Relaxed structures: β-In0.5Ga1.5O3/β-Ga2O3 on β-Al0.5In0.5GaO3(001)

Each layer is strained to the substrate's lattice, and an alloy is one ordered cell. In a superlattice, the layers' middles were held while the interfaces relaxed.

A superlattice of the two layers (Ga35In5O60), relaxed in r2SCAN:
100
Lattice="12.506 0 0 0 3.1 0 5.7021 0 28.4798" pbc="T T T"
O 1.823 0 0.56
O 8.141 1.55 0.641
Ga 11.12 0 1.147
Ga 4.873 1.55 1.203
O 5.874 0 1.431
O 12.095 1.55 1.435
Ga 1.537 1.55 1.707
Ga 7.811 0 1.778
O 9.728 0 2.422
O 3.451 1.55 2.42
O 1.38 0 3.144
O 7.646 1.55 3.17
Ga 3.288 0 3.824
Ga 9.573 1.55 3.832
O 5.248 0 4.117
O 11.505 1.55 4.137
Ga 12.484 0 4.402
Ga 6.231 1.55 4.402
O 9.252 0 4.972
O 2.999 1.55 4.972
O 12.951 0 6.178
O 6.698 1.55 6.178
Ga 9.719 0 6.748
Ga 3.466 1.55 6.748
O 4.448 0 7.019
O 10.701 1.55 7.019
Ga 6.392 0 7.321
Ga 12.645 1.55 7.321
O 8.31 0 7.991
O 2.057 1.55 7.991
O 12.488 0 8.734
O 6.235 1.55 8.734
Ga 1.9 0 9.404
Ga 8.153 1.55 9.404
O 3.844 0 9.705
O 10.097 1.55 9.705
Ga 11.074 0 9.972
Ga 4.836 1.55 9.991
O 7.834 0 10.546
O 14.125 1.55 10.547
O 11.506 0 11.75
O 5.308 1.55 11.774
Ga 8.287 0 12.33
Ga 14.632 1.55 12.303
O 9.254 1.55 12.583
O 3.082 0 12.652
Ga 5.048 0 12.943
Ga 11.17 1.55 12.881
O 13.168 1.55 13.467
O 6.938 0 13.625
O 10.978 0 14.276
O 4.923 1.55 14.35
In 13.064 0 14.99
Ga 6.803 1.55 15.075
O 15.148 0 15.443
O 8.72 1.55 15.363
Ga 9.691 0 15.648
Ga 3.621 1.55 15.679
O 6.499 0 16.237
O 12.568 1.55 16.291
O 10.127 0 17.443
O 4.142 1.55 17.42
Ga 6.947 0 18.049
Ga 13.121 1.55 18.006
O 14.071 0 18.316
O 7.914 1.55 18.308
Ga 9.809 1.55 18.596
In 16.176 0 18.746
O 11.746 1.55 19.24
O 5.73 0 19.479
O 9.625 0 20.03
O 16.116 1.55 20.268
In 11.686 0 20.763
Ga 5.547 1.55 20.913
O 13.791 0 21.193
O 7.441 1.55 21.2
Ga 8.4 0 21.454
Ga 14.747 1.55 21.513
O 5.214 0 22.066
O 11.253 1.55 22.091
O 15.292 1.55 23.235
O 8.824 0 23.26
Ga 11.797 1.55 23.813
Ga 5.639 0 23.872
O 12.753 0 24.116
O 6.601 1.55 24.135
Ga 8.505 1.55 24.414
In 14.842 0 24.561
O 10.434 1.55 25.071
O 16.91 0 25.282
O 8.321 0 25.852
O 14.791 1.55 26.089
In 10.378 0 26.612
Ga 16.725 1.55 26.691
O 12.496 0 26.982
O 6.11 1.55 27.005
Ga 7.073 0 27.244
Ga 13.426 1.55 27.352
O 16.378 0 27.843
O 9.994 1.55 27.957
